Relaxed structures: I4/mmm Mn2Au(001) on Im-3m W(110)

4 cells of Mn2Au(001) on 6 of W(110), with [1-10] along [1-10]; the film is strained by +1.3% and −4.5% in the plane and +1.7% along its normal. The learned potential PET-MAD placed the film on the substrate, for up to three pairs of terminations. DFT then relaxed up to 6 Å on each side of the interface, with the rest of the substrate held and the rest of the film rigid, and the same atoms of each slab alone.

The interface (12 Au, 24 Mn and 36 W atoms), relaxed in r2SCAN+rVV10:
72
Lattice="-3.6475 2.5792 0 -5.4713 -7.7376 0 0 0 38.4" pbc="T T F"
W -7.294 -6.445 6.895
W -4.558 -6.445 6.895
W -5.47 -3.866 6.895
W -2.735 -3.866 6.895
W -3.647 -1.287 6.895
W -0.911 -1.287 6.895
W -5.47 -7.736 9.046
W -6.382 -5.157 9.046
W -3.646 -5.157 9.046
W -4.558 -2.578 9.046
W -1.822 -2.578 9.046
W -2.734 0.001 9.046
W -4.559 -6.448 11.274
W -5.471 -3.869 11.274
W -2.736 -3.869 11.274
W -3.648 -1.29 11.274
W -0.912 -1.29 11.274
W -1.824 1.29 11.274
W -5.465 -7.729 13.519
W -6.386 -5.162 13.518
W -3.652 -5.164 13.513
W -4.561 -2.581 13.499
W -1.82 -2.573 13.498
W -2.729 0.01 13.512
W -5.475 -3.873 15.747
W -2.734 -3.866 15.707
W -3.645 -1.286 15.707
W -0.904 -1.278 15.745
W -7.289 -6.439 15.779
W -4.561 -6.45 15.782
W -1.858 -2.625 17.894
W -4.513 -2.511 17.902
W -6.368 -5.138 18.038
W -3.609 -5.104 17.96
W -2.763 -0.039 17.959
W -0.006 -0.009 18.035
Mn -8.087 -3.706 20.046
Mn -5.278 -3.605 19.957
Mn -4.741 1.023 19.96
Mn -1.927 1.136 20.047
Mn -6.41 -1.337 20.476
Mn -3.594 -1.223 20.515
Mn -6.282 -5.024 21.511
Mn -3.73 2.453 21.502
Au -4.772 -2.892 22.518
Au -5.236 0.321 22.525
Au -7.811 -3.318 22.757
Au -2.194 0.756 22.761
Mn -6.53 -1.508 24.116
Mn -3.477 -1.059 24.117
Mn -6.163 -4.857 24.164
Mn -3.838 2.3 24.161
Mn -7.964 -3.536 25.503
Mn -4.772 -2.891 25.503
Mn -5.228 0.333 25.503
Mn -2.036 0.978 25.503
Au -6.14 -4.825 26.953
Au -6.596 -1.601 26.953
Au -3.404 -0.956 26.953
Au -3.86 2.268 26.953
Mn -7.964 -3.536 28.404
Mn -4.772 -2.891 28.404
Mn -5.228 0.333 28.404
Mn -2.036 0.978 28.404
Mn -6.14 -4.825 29.802
Mn -6.596 -1.601 29.802
Mn -3.404 -0.956 29.802
Mn -3.86 2.268 29.802
Au -7.964 -3.536 31.252
Au -4.772 -2.891 31.252
Au -5.228 0.333 31.252
Au -2.036 0.978 31.252

The strained slab of I4/mmm Mn2Au(001) alone (12 Au and 24 Mn atoms), relaxed in r2SCAN+rVV10:
36
Lattice="-3.6475 2.5792 0 -5.4713 -7.7376 0 0 0 25.6" pbc="T T F"
Mn -4.117 -5.795 7.096
Mn -4.573 -2.571 7.096
Mn -1.381 -1.927 7.096
Mn -1.837 1.297 7.096
Mn -5.941 -4.506 8.451
Mn -2.749 -3.861 8.451
Mn -3.205 -0.637 8.451
Mn -0.014 0.008 8.451
Au -4.117 -5.795 9.942
Au -4.573 -2.571 9.942
Au -1.381 -1.927 9.942
Au -1.837 1.297 9.942
Mn -5.941 -4.506 11.397
Mn -2.749 -3.861 11.397
Mn -3.205 -0.637 11.397
Mn -0.014 0.008 11.397
Mn -4.117 -5.795 12.774
Mn -4.573 -2.571 12.774
Mn -1.381 -1.927 12.774
Mn -1.837 1.297 12.774
Au -5.941 -4.506 14.224
Au -2.749 -3.861 14.224
Au -3.205 -0.637 14.224
Au -0.014 0.008 14.224
Mn -4.117 -5.795 15.675
Mn -4.573 -2.571 15.675
Mn -1.381 -1.927 15.675
Mn -1.837 1.297 15.675
Mn -5.941 -4.506 17.073
Mn -2.749 -3.861 17.073
Mn -3.205 -0.637 17.073
Mn -0.014 0.008 17.073
Au -4.117 -5.795 18.523
Au -4.573 -2.571 18.523
Au -1.381 -1.927 18.523
Au -1.837 1.297 18.523
